Relaxed structures from a DFT study of NiHCl adsorbed on Ni(111)

They can include metastable forms and reference structures, such as a clean host or a free molecule. Learned potentials proposed many of the starting structures, and made any amorphous part.

A slab (ClHNi65, net moment 40.3 μB), relaxed in rev-vdW-DF2 with the first 32 atoms held:
67
Lattice="9.8909 0 0 -4.9455 8.5658 0 0 0 22.5" pbc="T T F"
Ni 0 0 6
Ni 2.473 0 6
Ni 4.946 0 6
Ni 7.418 0 6
Ni -1.236 2.141 6
Ni 1.236 2.141 6
Ni 3.709 2.141 6
Ni 6.182 2.141 6
Ni -2.473 4.283 6
Ni 0 4.283 6
Ni 2.473 4.283 6
Ni 4.946 4.283 6
Ni -3.709 6.424 6
Ni -1.236 6.424 6
Ni 1.236 6.424 6
Ni 3.709 6.424 6
Ni 0 1.428 8.019
Ni 2.473 1.428 8.019
Ni 4.946 1.428 8.019
Ni 7.418 1.428 8.019
Ni -1.236 3.569 8.019
Ni 1.236 3.569 8.019
Ni 3.709 3.569 8.019
Ni 6.182 3.569 8.019
Ni -2.473 5.71 8.019
Ni 0 5.71 8.019
Ni 2.473 5.71 8.019
Ni 4.946 5.71 8.019
Ni -3.709 7.852 8.019
Ni -1.236 7.852 8.019
Ni 1.236 7.852 8.019
Ni 3.709 7.852 8.019
Ni 1.246 0.703 10.03
Ni 3.708 0.703 10.029
Ni 6.183 0.708 10.031
Ni 8.663 0.708 10.031
Ni 0.003 2.852 10.018
Ni 2.477 2.859 10.034
Ni 4.951 2.852 10.019
Ni 7.422 2.855 10.025
Ni -1.23 5 10.029
Ni 6.183 5 10.03
Ni 0.006 7.131 10.033
Ni 2.477 7.131 10.03
Ni 4.948 7.131 10.032
Ni 1.255 4.983 10.061
Ni 3.698 4.982 10.06
Ni -2.468 7.152 10.054
Ni 1.181 2.132 11.984
Ni 3.772 2.13 11.986
Ni 6.202 2.138 12.021
Ni 8.641 2.138 12.02
Ni -2.47 4.283 12.027
Ni -0.022 4.281 12.02
Ni 4.973 4.281 12.022
Ni -3.707 6.419 12.03
Ni -1.232 6.418 12.031
Ni 1.239 6.427 12.027
Ni 3.713 6.425 12.026
Ni 0.019 8.552 12.032
Ni 2.477 8.56 12.028
Ni 4.936 8.552 12.033
Ni 2.477 0.005 12.136
Ni 2.475 4.272 12.18
H 2.49 0.188 13.74
Ni 2.478 1.775 13.86
Cl 2.472 3.855 14.432

A slab (ClHNi65, net moment 40.4 μB), relaxed in rev-vdW-DF2 with the first 32 atoms held:
67
Lattice="9.8909 0 0 -4.9455 8.5658 0 0 0 22.5" pbc="T T F"
Ni 0 0 6
Ni 2.473 0 6
Ni 4.946 0 6
Ni 7.418 0 6
Ni -1.236 2.141 6
Ni 1.236 2.141 6
Ni 3.709 2.141 6
Ni 6.182 2.141 6
Ni -2.473 4.283 6
Ni 0 4.283 6
Ni 2.473 4.283 6
Ni 4.946 4.283 6
Ni -3.709 6.424 6
Ni -1.236 6.424 6
Ni 1.236 6.424 6
Ni 3.709 6.424 6
Ni 0 1.428 8.019
Ni 2.473 1.428 8.019
Ni 4.946 1.428 8.019
Ni 7.418 1.428 8.019
Ni -1.236 3.569 8.019
Ni 1.236 3.569 8.019
Ni 3.709 3.569 8.019
Ni 6.182 3.569 8.019
Ni -2.473 5.71 8.019
Ni 0 5.71 8.019
Ni 2.473 5.71 8.019
Ni 4.946 5.71 8.019
Ni -3.709 7.852 8.019
Ni -1.236 7.852 8.019
Ni 1.236 7.852 8.019
Ni 3.709 7.852 8.019
Ni 1.236 0.712 10.032
Ni 3.711 0.723 10.045
Ni 6.186 0.712 10.015
Ni 0.006 2.848 10.032
Ni 4.938 2.849 10.045
Ni 7.425 2.854 10.018
Ni -1.229 4.992 10.024
Ni 1.246 4.995 10.032
Ni 3.711 4.999 10.032
Ni 6.184 4.992 10.028
Ni -2.468 7.139 10.028
Ni 0.004 7.133 10.018
Ni 4.947 7.138 10.031
Ni 8.644 0.705 10.052
Ni 2.494 2.843 10.063
Ni 2.475 7.152 10.052
Ni 1.23 2.14 12.028
Ni -1.219 2.153 12.03
Ni 6.224 2.188 11.983
Ni -2.46 4.295 12.02
Ni 0.004 4.281 12.028
Ni 2.471 4.29 12.028
Ni 4.951 4.304 12.021
Ni -3.708 6.424 12.029
Ni -1.24 6.408 12.02
Ni 1.235 6.404 12.03
Ni 3.714 6.426 12.029
Ni -0.019 8.507 11.984
Ni -2.487 8.551 12.022
Ni 4.947 8.561 12.03
Ni 7.411 0.005 12.144
Ni 3.711 2.14 12.176
H 7.237 0.108 13.744
Ni 5.861 0.901 13.859
Cl 4.057 1.941 14.43

A slab (ClHNi65, net moment 40.3 μB), relaxed in rev-vdW-DF2 with the first 32 atoms held:
67
Lattice="9.8909 0 0 -4.9455 8.5658 0 0 0 22.5" pbc="T T F"
Ni 0 0 6
Ni 2.473 0 6
Ni 4.946 0 6
Ni 7.418 0 6
Ni -1.236 2.141 6
Ni 1.236 2.141 6
Ni 3.709 2.141 6
Ni 6.182 2.141 6
Ni -2.473 4.283 6
Ni 0 4.283 6
Ni 2.473 4.283 6
Ni 4.946 4.283 6
Ni -3.709 6.424 6
Ni -1.236 6.424 6
Ni 1.236 6.424 6
Ni 3.709 6.424 6
Ni 0 1.428 8.019
Ni 2.473 1.428 8.019
Ni 4.946 1.428 8.019
Ni 7.418 1.428 8.019
Ni -1.236 3.569 8.019
Ni 1.236 3.569 8.019
Ni 3.709 3.569 8.019
Ni 6.182 3.569 8.019
Ni -2.473 5.71 8.019
Ni 0 5.71 8.019
Ni 2.473 5.71 8.019
Ni 4.946 5.71 8.019
Ni -3.709 7.852 8.019
Ni -1.236 7.852 8.019
Ni 1.236 7.852 8.019
Ni 3.709 7.852 8.019
Ni 1.236 0.71 10.032
Ni 3.715 0.711 10.025
Ni 6.192 0.711 10.029
Ni 8.655 0.716 10.033
Ni 0.001 2.855 10.03
Ni 2.476 2.858 10.031
Ni 4.948 2.853 10.019
Ni 1.235 4.996 10.032
Ni 3.709 5.003 10.029
Ni 6.191 4.991 10.035
Ni -2.468 7.138 10.018
Ni 0.007 7.131 10.029
Ni 4.94 7.136 10.029
Ni 7.42 2.872 10.06
Ni -1.25 4.987 10.06
Ni 2.491 7.128 10.055
Ni -0.001 0.017 12.032
Ni 2.483 0.014 12.021
Ni 7.417 0.002 12.03
Ni -1.229 2.138 12.027
Ni 1.237 2.142 12.029
Ni 3.703 2.127 12.021
Ni 6.174 2.12 12.02
Ni 4.911 4.234 11.986
Ni 0.008 4.279 12.027
Ni 2.458 4.276 12.032
Ni -1.222 6.442 12.019
Ni 1.234 6.425 12.03
Ni -3.683 6.48 11.986
Ni 0.003 8.564 12.028
Ni 3.718 6.42 12.134
Ni 7.416 4.285 12.182
H 3.885 6.33 13.738
Ni 5.257 5.532 13.857
Cl 7.059 4.493 14.435
